Relaxed point defects in SbGaS3 (Cmc21)

Each is one defect in a periodic cell, named by the atoms that it adds and removes. Nearby atoms may have rearranged, and its site needn't be the most stable one. Unless it was free, the lattice is the bulk crystal's, which may come from another functional.

Ga in place of one S atom (Ga11S29Sb10, charge +1), loosely relaxed in r2SCAN+rVV10:
50
Lattice="-7.6306 0 5.9395 -1.9077 10.7165 0 -3.8153 0 -11.879" pbc="T T T"
S -5.886 4.352 -10.055
S -3.926 1.444 -10.006
Sb -5.666 7.506 -9.176
Ga -5.878 2.334 -9.039
S -9.456 9.413 -7.67
S -7.458 6.468 -7.472
S -5.549 9.352 -7.484
S -5.923 1.854 -6.87
S -9.626 1.731 -6.843
Ga -3.615 7.931 -6.744
Ga -11.396 8.631 -6.602
Ga -7.539 8.566 -6.59
Sb -7.655 3.316 -5.803
Sb -3.688 3.449 -5.775
Sb -11.577 3.34 -5.743
S -3.791 8.574 -4.514
S -7.539 9.201 -4.459
S -11.424 9.308 -4.474
S -7.759 1.508 -4.061
S -3.901 1.257 -4.019
S -5.804 4.364 -4.05
S -9.849 4.544 -3.605
Sb -9.486 7.995 -3.543
Ga -2.025 2.17 -3.092
Ga -5.734 2.31 -3.101
Sb -5.669 7.191 -3.118
Ga -9.663 2.388 -3.005
S -5.694 9.309 -1.569
S -9.489 9.508 -1.556
S -3.877 6.313 -1.503
Ga -10.12 5.546 -1.405
S -7.761 6.335 -1.318
S -9.662 1.708 -0.883
S -5.819 1.73 -0.946
S -1.914 1.804 -0.886
Ga -3.793 8.387 -0.594
Ga -7.645 8.455 -0.578
Sb -7.695 3.252 0.15
Sb -3.951 3.328 0.163
S -7.625 8.927 1.602
S -3.658 8.856 1.576
S -7.727 1.306 1.808
S -3.911 1.362 1.777
S -9.605 4.248 1.892
S -5.823 4.254 1.911
Sb -9.464 7.403 2.65
Sb -5.722 7.261 2.825
Ga -5.827 2.198 2.869
S -9.581 9.367 4.263
S -7.457 6.475 4.609

Ga in place of one S atom (Ga11S29Sb10, charge +3), relaxed in r2SCAN+rVV10:
50
Lattice="-7.6306 0 5.9395 -1.9077 10.7165 0 -3.8153 0 -11.879" pbc="T T T"
S -3.868 1.389 -10.115
S -5.783 4.306 -10.068
Sb -5.812 7.35 -9.155
Ga -5.813 2.263 -9.099
S -9.51 9.514 -7.712
S -5.61 9.416 -7.65
S -7.48 6.515 -7.523
S -3.873 6.249 -7.212
S -9.575 1.69 -6.915
S -5.798 1.718 -6.925
Ga -7.61 8.675 -6.659
Ga -3.805 8.45 -6.528
Ga -11.279 8.773 -6.259
Sb -7.59 3.211 -5.963
Sb -11.588 3.264 -5.899
Sb -3.801 3.333 -5.706
S -7.728 9.051 -4.492
S -3.738 8.834 -4.323
S -3.843 1.309 -4.167
Ga -9.934 9.635 -4.225
S -7.754 1.393 -4.082
S -5.819 4.223 -4.089
S -9.574 4.328 -3.967
Sb -5.575 7.362 -3.205
Ga -5.671 2.228 -3.076
Ga -1.922 2.214 -3.144
Ga -9.701 2.292 -3.006
Sb -9.657 6.591 -2.921
S -9.669 9.453 -1.714
S -5.772 9.364 -1.637
S -3.926 6.431 -1.492
S -7.76 6.306 -1.377
S -1.929 1.722 -0.97
S -9.613 1.683 -0.906
S -5.762 1.662 -0.948
Ga -7.736 8.502 -0.685
Ga -3.84 8.506 -0.561
Sb -7.66 3.247 0.13
Sb -3.916 3.323 0.141
S -7.683 8.952 1.521
S -3.829 8.874 1.628
S -7.675 1.298 1.748
S -3.857 1.335 1.713
S -9.576 4.278 1.864
S -5.772 4.252 1.859
Sb -5.825 7.424 2.745
Ga -5.764 2.185 2.786
Sb -9.381 7.414 2.913
S -9.493 9.436 4.473
S -7.519 6.638 4.787

Ga in place of one S atom (Ga11S29Sb10, charge -1), loosely relaxed in r2SCAN+rVV10:
50
Lattice="-7.6306 0 5.9395 -1.9077 10.7165 0 -3.8153 0 -11.879" pbc="T T T"
S -3.822 1.404 -10.259
S -5.742 4.363 -10.262
Ga -5.732 2.351 -9.244
Sb -5.475 7.381 -9.154
S -5.649 9.357 -7.44
S -9.419 9.321 -7.333
S -9.549 1.73 -7.089
S -5.65 1.89 -7.086
S -7.089 6.241 -7.057
Ga -4.576 6.015 -6.979
Ga -11.391 8.437 -6.357
Ga -7.448 8.363 -6.41
Ga -3.926 8.194 -6.136
Sb -11.505 3.27 -6.034
Sb -7.651 3.331 -5.944
Sb -3.926 3.557 -5.914
S -7.63 1.356 -4.332
S -9.536 4.356 -4.275
S -5.74 4.263 -4.199
S -7.666 8.852 -4.201
S -11.327 9.022 -4.224
S -3.86 1.077 -4.083
S -3.815 9.037 -4.042
Ga -5.662 2.15 -3.275
Ga -2.066 2.207 -3.258
Ga -9.513 2.321 -3.302
Sb -9.479 7.383 -3.08
Sb -5.597 7.484 -3.101
S -5.83 9.368 -1.451
S -7.711 6.311 -1.367
S -9.648 9.205 -1.317
S -9.563 1.793 -1.174
S -3.827 6.497 -1.151
S -1.935 1.72 -1.068
S -5.84 1.771 -1.074
Ga -7.67 8.333 -0.419
Ga -3.827 8.648 -0.409
Sb -7.748 3.267 -0.022
Sb -3.903 3.379 0.008
S -3.863 1.446 1.629
S -7.702 1.375 1.664
S -5.713 4.364 1.698
S -4.009 9.373 1.66
S -7.62 8.867 1.759
S -9.562 4.345 1.917
Sb -5.574 7.718 2.612
Ga -5.777 2.334 2.652
Sb -9.522 7.157 3.13
S -9.483 9.365 4.488
S -7.644 6.368 4.687

Ga in place of one S atom (Ga11S29Sb10, charge -3), loosely relaxed in r2SCAN+rVV10:
50
Lattice="-7.6306 0 5.9395 -1.9077 10.7165 0 -3.8153 0 -11.879" pbc="T T T"
S -3.742 1.362 -10.357
S -5.681 4.314 -10.288
Ga -5.676 2.266 -9.339
Sb -5.744 7.016 -8.836
S -5.684 9.147 -7.37
Ga -3.856 5.974 -7.264
S -9.479 1.806 -7.182
S -5.589 1.886 -7.18
S -9.595 9.354 -7.25
S -7.798 6.352 -7.079
Ga -7.596 8.451 -6.282
Ga -11.453 8.28 -6.238
Sb -11.395 3.293 -6.092
Ga -3.835 8.116 -6.122
Sb -7.512 3.443 -5.979
Sb -3.788 3.621 -5.998
S -7.564 1.379 -4.433
S -9.45 4.327 -4.316
S -5.747 4.352 -4.223
S -7.562 9.168 -4.202
S -3.783 1.115 -4.077
S -11.457 8.582 -4.072
S -3.799 9.105 -4.058
Ga -5.605 2.227 -3.373
Ga -9.448 2.278 -3.384
Ga -1.994 2.277 -3.351
Sb -5.792 7.725 -3.168
Sb -9.518 6.974 -2.84
S -9.61 9.156 -1.374
S -5.793 9.445 -1.337
S -1.847 1.811 -1.161
S -9.549 1.895 -1.223
S -5.801 1.878 -1.167
S -7.509 6.354 -1.166
S -3.838 6.466 -1.176
Ga -7.688 8.435 -0.339
Ga -3.866 8.523 -0.277
Sb -7.663 3.411 -0.069
Sb -3.817 3.445 -0.071
S -3.824 1.442 1.495
S -7.64 1.449 1.566
S -5.658 4.402 1.638
S -9.515 4.399 1.791
S -7.694 8.964 1.83
S -4.009 9.238 1.798
Ga -5.711 2.339 2.553
Sb -5.662 7.595 2.819
Sb -9.625 7.34 3.04
S -7.684 6.324 4.545
S -9.523 9.329 4.639

Ga in place of one S atom (Ga11S29Sb10, charge +2, atomic moments summing to 0.6 μB), loosely relaxed in r2SCAN+rVV10:
50
Lattice="-7.6306 0 5.9395 -1.9077 10.7165 0 -3.8153 0 -11.879" pbc="T T T"
S -3.884 1.42 -10.147
S -5.817 4.344 -10.126
Ga -5.826 2.31 -9.139
Sb -5.758 7.399 -9.112
S -9.416 9.499 -7.707
S -5.589 9.427 -7.56
S -7.402 6.504 -7.478
S -3.85 6.252 -7.125
S -9.58 1.743 -6.958
S -5.841 1.792 -6.967
Ga -7.585 8.644 -6.579
Ga -3.799 8.435 -6.423
Ga -11.322 8.823 -6.308
Sb -7.634 3.333 -5.979
Sb -11.566 3.305 -5.917
Sb -3.813 3.319 -5.755
S -7.813 8.965 -4.409
S -3.864 1.288 -4.218
S -7.78 1.38 -4.185
S -3.784 8.867 -4.244
Ga -10.104 9.649 -4.176
S -5.787 4.232 -4.121
S -9.588 4.374 -4.002
Ga -5.727 2.199 -3.157
Ga -1.936 2.186 -3.185
Sb -5.609 7.376 -3.177
Ga -9.675 2.323 -3.086
Sb -9.641 6.735 -2.823
S -9.575 9.298 -1.554
S -5.777 9.33 -1.556
S -3.909 6.406 -1.469
S -7.709 6.254 -1.343
S -9.607 1.67 -0.987
S -5.78 1.656 -1.015
S -1.923 1.732 -1.005
Ga -3.808 8.482 -0.551
Ga -7.669 8.408 -0.537
Sb -7.685 3.219 0.078
Sb -3.924 3.321 0.083
S -7.62 8.914 1.638
S -3.753 8.879 1.629
S -7.68 1.275 1.709
S -3.864 1.348 1.679
S -9.577 4.25 1.834
S -5.789 4.252 1.796
Ga -5.778 2.199 2.743
Sb -5.778 7.411 2.791
Sb -9.398 7.371 2.919
S -9.552 9.425 4.389
S -7.52 6.637 4.722

Ga in place of one S atom (Ga11S29Sb10, charge -2, atomic moments summing to 0.5 μB), relaxed in r2SCAN+rVV10:
50
Lattice="-7.6306 0 5.9395 -1.9077 10.7165 0 -3.8153 0 -11.879" pbc="T T T"
S -3.752 1.401 -10.338
S -5.7 4.337 -10.288
Ga -5.684 2.302 -9.322
Sb -5.647 7.163 -8.931
S -5.659 9.19 -7.329
S -9.54 9.345 -7.282
S -9.496 1.788 -7.161
S -5.615 1.872 -7.169
Ga -3.9 5.979 -7.206
S -7.674 6.332 -7.227
Ga -11.434 8.369 -6.266
Ga -7.574 8.389 -6.32
Sb -11.408 3.303 -6.09
Ga -3.826 8.139 -6.075
Sb -7.529 3.41 -5.993
Sb -3.779 3.557 -5.979
S -7.586 1.389 -4.417
S -9.466 4.377 -4.335
S -5.74 4.343 -4.236
S -7.636 8.942 -4.172
S -3.826 1.094 -4.123
S -11.407 8.792 -4.104
S -3.812 9.075 -4.008
Ga -5.626 2.221 -3.364
Ga -9.46 2.338 -3.382
Ga -2.012 2.219 -3.345
Sb -5.726 7.563 -3.071
Sb -9.57 7.197 -2.893
S -5.803 9.412 -1.357
S -7.597 6.38 -1.257
S -9.624 9.23 -1.331
S -5.792 1.842 -1.163
S -1.866 1.78 -1.152
S -9.543 1.889 -1.228
S -3.845 6.469 -1.17
Ga -7.684 8.438 -0.339
Ga -3.866 8.54 -0.288
Sb -7.653 3.368 -0.057
Sb -3.819 3.41 -0.064
S -3.819 1.431 1.521
S -7.645 1.413 1.569
S -5.669 4.379 1.651
S -9.531 4.347 1.796
S -7.687 8.949 1.829
S -3.984 9.197 1.804
Ga -5.717 2.321 2.57
Sb -5.658 7.551 2.815
Sb -9.591 7.343 3.045
S -7.662 6.366 4.615
S -9.528 9.349 4.617

Ga in place of one Sb atom (Ga11S30Sb9, charge -2), relaxed in r2SCAN+rVV10:
50
Lattice="-7.6306 0 5.9395 -1.9077 10.7165 0 -3.8153 0 -11.879" pbc="T T T"
S -3.781 1.342 -10.183
S -5.786 4.381 -10.079
S -7.638 8.905 -10.095
Ga -5.602 2.299 -9.23
Sb -5.752 7.311 -8.967
S -5.761 9.332 -7.364
S -9.55 9.351 -7.372
S -7.686 6.377 -7.234
S -3.856 6.372 -7.196
S -9.454 1.708 -7.058
S -5.722 1.793 -7.044
Ga -7.656 8.44 -6.315
Ga -11.469 8.482 -6.33
Ga -3.852 8.457 -6.316
Ga -11.372 3.532 -5.986
Sb -7.734 3.279 -5.945
Sb -3.828 3.325 -5.92
S -7.636 1.376 -4.274
S -3.823 1.395 -4.281
S -5.662 4.358 -4.192
S -11.456 8.861 -4.154
S -3.867 8.955 -4.16
S -9.41 4.377 -4.055
S -7.673 8.878 -4.147
Ga -9.6 2.293 -3.244
Ga -5.738 2.319 -3.25
Ga -1.899 2.315 -3.217
Sb -9.55 7.24 -2.977
Sb -5.724 7.353 -3.013
S -9.579 9.328 -1.425
S -5.753 9.365 -1.427
S -3.815 6.419 -1.298
S -7.638 6.403 -1.242
S -9.517 1.752 -1.066
S -5.715 1.765 -1.103
S -1.909 1.754 -1.098
Ga -7.661 8.485 -0.368
Ga -3.831 8.479 -0.382
Sb -7.584 3.32 0.018
Sb -3.633 3.325 0.014
S -3.767 1.396 1.638
S -7.61 1.404 1.681
S -9.529 4.347 1.744
S -5.732 4.357 1.755
S -7.638 8.97 1.791
Ga -5.654 2.324 2.712
Sb -5.746 7.322 2.931
Sb -9.542 7.387 2.916
S -9.57 9.397 4.509
S -7.685 6.429 4.612

Ga in place of one Sb atom (Ga11S30Sb9, charge -1, atomic moments summing to 0.7 μB), relaxed in r2SCAN+rVV10:
50
Lattice="-7.6306 0 5.9395 -1.9077 10.7165 0 -3.8153 0 -11.879" pbc="T T T"
S -3.797 1.289 -10.183
S -5.641 4.326 -10.174
S -7.664 8.91 -10.072
Ga -5.639 2.271 -9.207
Sb -5.755 7.332 -8.953
S -9.596 9.327 -7.332
S -5.766 9.328 -7.345
S -7.69 6.372 -7.221
S -3.851 6.374 -7.212
S -5.741 1.787 -7.036
S -9.576 1.913 -7.046
Ga -11.48 8.375 -6.298
Ga -7.675 8.436 -6.301
Ga -3.849 8.442 -6.3
Sb -3.816 3.346 -5.929
Sb -7.696 3.365 -5.919
Ga -11.401 3.246 -5.777
S -7.625 1.403 -4.295
S -3.774 1.414 -4.278
S -9.572 4.323 -4.204
S -5.67 4.364 -4.176
S -11.473 8.871 -4.139
S -7.668 8.921 -4.14
S -3.842 8.941 -4.143
Ga -9.574 2.265 -3.264
Ga -5.704 2.309 -3.259
Ga -1.853 2.374 -3.261
Sb -9.554 7.308 -2.99
Sb -5.735 7.366 -3.01
S -9.575 9.333 -1.41
S -5.748 9.36 -1.404
S -7.645 6.392 -1.266
S -3.852 6.387 -1.284
S -9.51 1.777 -1.091
S -5.674 1.766 -1.112
S -1.781 1.897 -1.106
Ga -3.841 8.443 -0.354
Ga -7.655 8.458 -0.355
Sb -7.563 3.342 -0.036
Sb -3.659 3.375 0.008
S -7.585 1.438 1.646
S -3.789 1.424 1.644
S -9.504 4.389 1.665
S -5.687 4.41 1.683
S -7.664 8.937 1.805
Ga -5.674 2.391 2.677
Sb -9.559 7.342 2.936
Sb -5.761 7.323 2.942
S -9.561 9.331 4.549
S -7.679 6.321 4.643

Sb in place of one S atom (Ga10S29Sb11, charge -1), relaxed in r2SCAN+rVV10:
50
Lattice="-7.6306 0 5.9395 -1.9077 10.7165 0 -3.8153 0 -11.879" pbc="T T T"
Sb -3.797 0.881 -10.416
S -5.701 4.296 -10.128
Ga -5.703 2.174 -9.235
Sb -5.745 7.281 -8.951
S -5.758 9.331 -7.385
S -9.565 9.353 -7.371
S -7.676 6.383 -7.236
S -3.847 6.389 -7.224
S -9.432 1.783 -7.116
S -5.771 1.805 -7.019
Ga -11.48 8.474 -6.328
Ga -7.662 8.451 -6.324
Ga -3.832 8.468 -6.329
Sb -11.371 3.286 -5.96
Sb -3.807 3.325 -6.008
Sb -7.609 3.359 -5.89
S -7.528 1.388 -4.293
S -3.797 1.414 -4.337
S -5.661 4.389 -4.228
S -7.666 8.92 -4.162
S -3.851 8.99 -4.179
S -9.528 4.276 -4.113
S -11.416 8.828 -4.141
Ga -9.515 2.149 -3.257
Ga -5.665 2.341 -3.277
Ga -1.899 2.375 -3.325
Sb -9.515 7.279 -3.006
Sb -5.718 7.391 -3.033
S -9.556 9.33 -1.443
S -5.753 9.387 -1.433
S -7.6 6.406 -1.26
S -3.833 6.417 -1.327
S -1.941 1.823 -1.194
S -5.693 1.817 -1.13
S -9.465 1.772 -1.039
Ga -7.644 8.477 -0.368
Ga -3.848 8.465 -0.396
Sb -7.599 3.37 -0.033
Sb -3.739 3.403 0.019
S -3.868 1.404 1.571
S -7.601 1.456 1.642
S -9.533 4.406 1.652
S -5.691 4.423 1.713
S -3.871 8.849 1.782
S -7.641 8.974 1.788
Ga -5.68 2.374 2.639
Sb -5.776 7.329 2.927
Sb -9.549 7.396 2.901
S -9.577 9.395 4.526
S -7.727 6.429 4.634

Sb in place of one Ga atom (Ga9S30Sb11, charge +2), loosely relaxed in r2SCAN+rVV10:
50
Lattice="-7.6306 0 5.9395 -1.9077 10.7165 0 -3.8153 0 -11.879" pbc="T T T"
S -3.814 1.408 -10.225
S -5.734 4.382 -10.169
S -7.595 8.859 -10.102
Ga -5.709 2.341 -9.19
Sb -5.81 7.273 -9.012
S -5.866 9.416 -7.466
S -9.591 9.335 -7.422
S -7.681 6.361 -7.287
S -9.521 1.761 -7.036
S -5.709 1.783 -7.037
S -3.82 6.412 -7.005
Ga -11.479 8.445 -6.362
Ga -7.758 8.399 -6.346
Sb -3.835 8.647 -6.313
Sb -11.422 3.308 -5.961
Sb -7.61 3.342 -5.917
Sb -3.791 3.34 -5.923
S -7.637 1.394 -4.286
S -3.817 1.398 -4.304
S -5.704 4.346 -4.177
S -9.53 4.376 -4.202
S -11.462 8.863 -4.187
S -7.662 8.854 -4.18
S -3.817 9.198 -4.089
Ga -1.878 2.279 -3.259
Ga -9.531 2.323 -3.248
Ga -5.718 2.29 -3.244
Sb -9.497 7.37 -3.145
Sb -5.705 7.193 -2.923
S -5.682 9.338 -1.46
S -9.449 9.446 -1.538
S -7.575 6.395 -1.346
S -3.805 6.352 -1.287
S -9.557 1.748 -1.095
S -5.704 1.717 -1.098
S -1.874 1.731 -1.107
Ga -3.782 8.442 -0.407
Ga -7.541 8.454 -0.394
Sb -7.583 3.316 0.009
Sb -3.793 3.301 -0.006
S -7.604 1.377 1.635
S -3.781 1.374 1.653
S -9.508 4.328 1.73
S -5.708 4.321 1.702
S -7.646 8.922 1.751
Ga -5.689 2.282 2.679
Sb -9.494 7.28 2.931
Sb -5.765 7.323 2.854
S -9.549 9.348 4.468
S -7.708 6.37 4.558

Sb in place of one Ga atom (Ga9S30Sb11, charge +1, atomic moments summing to 0.7 μB), loosely relaxed in r2SCAN+rVV10:
50
Lattice="-7.6306 0 5.9395 -1.9077 10.7165 0 -3.8153 0 -11.879" pbc="T T T"
S -3.814 1.332 -10.246
S -5.693 4.321 -10.148
Ga -5.693 2.273 -9.197
Sb -5.772 7.36 -8.901
S -6.172 9.479 -7.555
S -9.678 9.272 -7.38
S -7.707 6.308 -7.25
S -9.508 1.738 -7.044
S -5.707 1.79 -7.028
S -3.813 6.838 -6.972
Sb -3.841 9.226 -6.395
Ga -11.528 8.368 -6.295
Ga -7.812 8.36 -6.343
Sb -11.406 3.324 -5.899
Sb -7.62 3.313 -5.914
Sb -3.807 3.376 -5.918
S -7.604 1.334 -4.307
S -3.789 1.395 -4.338
S -5.677 4.308 -4.206
S -7.642 8.875 -4.21
S -9.518 4.281 -4.128
S -11.491 8.927 -4.137
S -3.808 9.161 -4.013
Ga -9.52 2.199 -3.26
Ga -5.7 2.252 -3.267
Ga -1.855 2.265 -3.271
Sb -5.718 7.289 -3.048
Sb -9.532 7.425 -3.004
S -9.163 9.519 -1.61
S -5.646 9.315 -1.471
S -3.834 6.286 -1.396
S -7.56 6.383 -1.355
S -9.549 1.688 -1.087
S -5.655 1.739 -1.11
S -1.856 1.738 -1.118
Ga -3.812 8.322 -0.429
Ga -7.492 8.432 -0.392
Sb -7.552 3.307 0.009
Sb -3.741 3.301 -0.006
S -3.772 1.345 1.635
S -7.584 1.352 1.623
S -9.482 4.307 1.71
S -5.712 4.292 1.688
S -3.88 8.776 1.732
S -7.63 8.908 1.758
Ga -5.667 2.253 2.676
Sb -9.536 7.319 2.883
Sb -5.794 7.281 2.892
S -9.567 9.298 4.527
S -7.774 6.315 4.609
